Relaxed point defects in InBO3 (R-3c)

Each is one defect in a periodic cell, named by the atoms that it adds and removes. Nearby atoms may have rearranged, and its site needn't be the most stable one. Unless it was free, the lattice is the bulk crystal's, which may come from another functional.

One B vacancy (B15In16O48, charge -3), loosely relaxed in r2SCAN:
79
Lattice="-4.8407 -8.3843 0 -9.6814 0 0 -4.8407 -2.7948 -10.3413" pbc="T T T"
In -12.083 -6.935 -10.29
In -7.328 -7.12 -10.17
In -9.737 -2.862 -10.23
O -8.699 -9.691 -9.267
O -13.836 -4.464 -9.301
O -6.636 -2.607 -9.25
B -12.132 -9.783 -9.106
O -11.449 -8.598 -9.132
B -14.568 -5.614 -9.108
O -6.253 -5.607 -9.071
O -11.512 -2.713 -9.142
O -13.509 -9.8 -9.007
O -13.851 -6.797 -9.019
O -11.093 -5.563 -8.958
O -8.965 -4.432 -8.985
O -9.069 -6.83 -8.946
B -9.7 -5.588 -8.943
O -16.325 -8.676 -8.775
B -17.074 -9.948 -8.641
In -9.707 -8.625 -7.689
In -14.533 -8.387 -7.72
In -12.412 -4.12 -7.68
In -6.894 -3.966 -7.603
O -12.666 -2.058 -7.209
O -5.044 -4.313 -6.775
O -10.747 -10.073 -6.699
O -12.828 -8.099 -6.443
O -15.598 -7.065 -6.385
O -10.671 -7.062 -6.417
B -12.037 -6.977 -6.424
B -7.284 -6.912 -6.41
O -7.846 -5.659 -6.428
O -10.47 -3.954 -6.413
O -8.303 -2.934 -6.375
B -9.67 -2.84 -6.412
O -15.033 -9.955 -6.334
O -8.087 -8.011 -6.304
O -12.631 -5.753 -6.328
In -16.928 -9.723 -5.303
In -12.082 -9.78 -5.222
In -14.52 -5.587 -5.208
In -9.657 -5.572 -5.239
O -4.145 -1.183 -3.955
B -14.505 -8.385 -3.872
B -9.68 -8.374 -3.888
O -6.204 -8.397 -3.864
O -13.822 -7.184 -3.881
B -12.08 -4.168 -3.88
O -3.771 -4.178 -3.897
O -11.428 -2.952 -3.913
O -6.564 -3.025 -3.875
O -8.962 -1.188 -3.859
O -11.053 -8.392 -3.846
O -9.024 -7.164 -3.828
O -6.57 -5.4 -3.839
O -11.355 -5.338 -3.821
O -8.642 -4.218 -3.824
B -7.261 -4.207 -3.843
In -12.072 -6.971 -2.579
In -7.291 -7.011 -2.567
In -9.715 -2.804 -2.577
In -4.811 -2.785 -2.614
O -12.803 -8.62 -1.399
O -5.524 -6.768 -1.371
O -13.151 -5.552 -1.35
B -7.26 -1.415 -1.351
O -8.023 -8.641 -1.315
O -8.311 -5.582 -1.256
B -4.848 -5.57 -1.33
O -5.535 -4.379 -1.299
O -7.934 -2.619 -1.347
O -3.109 -2.645 -1.269
O -10.759 -1.384 -1.337
O -5.885 -1.416 -1.323
B -2.455 -1.435 -1.286
O -10.372 -6.789 -1.227
B -9.689 -5.594 -1.231
O -10.395 -4.405 -1.209
In -14.502 -8.358 -0.062

One B vacancy (B15In16O48, charge -2, atomic moments summing to 0.9 μB), loosely relaxed in r2SCAN:
79
Lattice="-4.8407 -8.3843 0 -9.6814 0 0 -4.8407 -2.7948 -10.3413" pbc="T T T"
In -12.088 -6.986 -10.319
In -9.719 -2.824 -10.302
In -16.964 -7.17 -10.216
O -8.691 -9.69 -9.244
O -11.484 -2.699 -9.218
B -12.131 -9.788 -9.074
O -11.445 -8.599 -9.062
B -14.54 -5.636 -9.086
O -6.232 -5.649 -9.076
O -13.844 -4.456 -9.134
O -6.607 -2.595 -9.139
O -13.508 -9.795 -9.029
O -13.841 -6.827 -9.049
O -9.016 -6.833 -8.975
O -11.05 -5.599 -9.018
B -9.667 -5.617 -8.994
O -8.965 -4.43 -9.008
O -16.314 -8.687 -8.765
B -17.059 -9.964 -8.643
In -12.155 -4.154 -7.776
In -9.682 -8.557 -7.714
In -14.529 -8.392 -7.707
In -7.151 -4.149 -7.75
O -12.596 -2.145 -7.235
O -5.413 -3.998 -6.58
B -12.094 -6.958 -6.466
O -10.723 -6.992 -6.463
O -12.769 -5.745 -6.46
O -10.428 -9.997 -6.395
O -12.807 -8.131 -6.448
O -15.596 -6.961 -6.441
B -7.293 -6.918 -6.423
O -7.939 -5.707 -6.443
O -10.4 -3.949 -6.417
O -8.267 -2.86 -6.435
B -9.638 -2.799 -6.401
O -15.04 -9.938 -6.296
O -8.042 -8.053 -6.333
In -16.976 -9.778 -5.302
In -9.678 -5.582 -5.193
In -4.888 -5.501 -5.211
In -7.237 -1.426 -5.186
B -14.521 -8.371 -3.901
O -11.048 -8.393 -3.858
B -9.673 -8.38 -3.876
O -6.217 -8.405 -3.895
O -13.851 -7.161 -3.924
O -11.405 -5.36 -3.868
B -12.094 -4.169 -3.897
O -3.787 -4.15 -3.929
O -11.426 -2.967 -3.914
O -8.958 -1.165 -3.85
O -4.117 -1.176 -3.879
O -9.013 -7.17 -3.842
O -6.594 -5.393 -3.84
O -8.662 -4.194 -3.839
B -7.281 -4.199 -3.829
O -6.59 -3.015 -3.812
In -12.108 -6.999 -2.608
In -7.267 -7.035 -2.578
In -9.709 -2.777 -2.579
In -4.812 -2.791 -2.586
O -12.816 -8.625 -1.379
O -13.152 -5.575 -1.371
O -7.991 -8.645 -1.284
O -10.381 -6.782 -1.284
O -5.528 -6.793 -1.337
B -9.683 -5.598 -1.278
O -8.305 -5.604 -1.285
B -4.849 -5.597 -1.324
O -5.53 -4.401 -1.291
O -3.096 -2.657 -1.252
O -7.956 -2.612 -1.289
O -10.742 -1.398 -1.291
B -7.266 -1.417 -1.325
O -5.89 -1.418 -1.318
B -2.439 -1.45 -1.26
O -10.382 -4.407 -1.249
In -14.494 -8.383 -0.004

One B vacancy (B15In16O48, charge -4, atomic moments summing to 0.8 μB), loosely relaxed in r2SCAN:
79
Lattice="-4.8407 -8.3843 0 -9.6814 0 0 -4.8407 -2.7948 -10.3413" pbc="T T T"
In -12.082 -6.931 -10.279
In -7.341 -7.095 -10.16
In -9.744 -2.869 -10.223
O -8.695 -9.675 -9.333
O -13.831 -4.467 -9.34
O -6.643 -2.603 -9.294
B -12.132 -9.78 -9.135
O -11.444 -8.6 -9.135
B -14.57 -5.608 -9.133
O -6.249 -5.589 -9.073
O -11.516 -2.704 -9.129
O -13.507 -9.795 -9.022
O -13.855 -6.792 -9.024
O -9.086 -6.833 -8.953
O -11.111 -5.566 -8.958
B -9.718 -5.591 -8.958
O -8.985 -4.442 -9.022
O -16.328 -8.66 -8.798
B -17.085 -9.93 -8.669
In -9.683 -8.675 -7.681
In -14.535 -8.387 -7.725
In -12.454 -4.105 -7.643
In -6.795 -3.872 -7.537
O -12.727 -1.977 -7.252
O -4.91 -4.304 -6.786
O -10.797 -10.14 -6.742
O -12.827 -8.131 -6.451
O -15.062 -9.953 -6.352
O -10.652 -7.128 -6.424
O -15.578 -7.047 -6.393
B -12.018 -7.02 -6.414
B -7.263 -6.874 -6.407
O -7.808 -5.613 -6.432
O -10.506 -3.949 -6.421
B -9.698 -2.839 -6.409
O -8.077 -7.962 -6.28
O -12.582 -5.795 -6.275
O -8.337 -2.942 -6.342
In -16.943 -9.717 -5.31
In -9.653 -5.579 -5.272
In -14.484 -5.598 -5.201
In -7.258 -1.409 -5.215
O -4.164 -1.186 -3.951
B -14.511 -8.394 -3.855
B -9.696 -8.376 -3.869
O -6.208 -8.396 -3.856
O -13.819 -7.199 -3.862
B -12.07 -4.168 -3.854
O -3.762 -4.186 -3.875
O -6.561 -3.036 -3.877
O -11.429 -2.949 -3.89
O -11.069 -8.4 -3.841
O -9.047 -7.168 -3.797
O -6.554 -5.407 -3.832
O -11.339 -5.331 -3.793
O -8.632 -4.242 -3.802
B -7.255 -4.221 -3.832
O -8.975 -1.2 -3.848
In -12.069 -6.962 -2.576
In -7.299 -7.008 -2.572
In -9.714 -2.824 -2.58
In -4.812 -2.791 -2.613
O -12.8 -8.624 -1.407
O -5.524 -6.761 -1.38
O -13.154 -5.537 -1.36
O -7.931 -2.624 -1.355
B -7.261 -1.42 -1.355
O -8.029 -8.643 -1.324
B -4.849 -5.566 -1.331
O -5.54 -4.377 -1.291
O -3.11 -2.643 -1.265
O -10.764 -1.386 -1.347
O -5.887 -1.418 -1.324
B -2.459 -1.433 -1.287
O -10.375 -6.791 -1.215
B -9.691 -5.596 -1.215
O -8.313 -5.587 -1.239
O -10.393 -4.408 -1.192
In -14.505 -8.362 -0.084
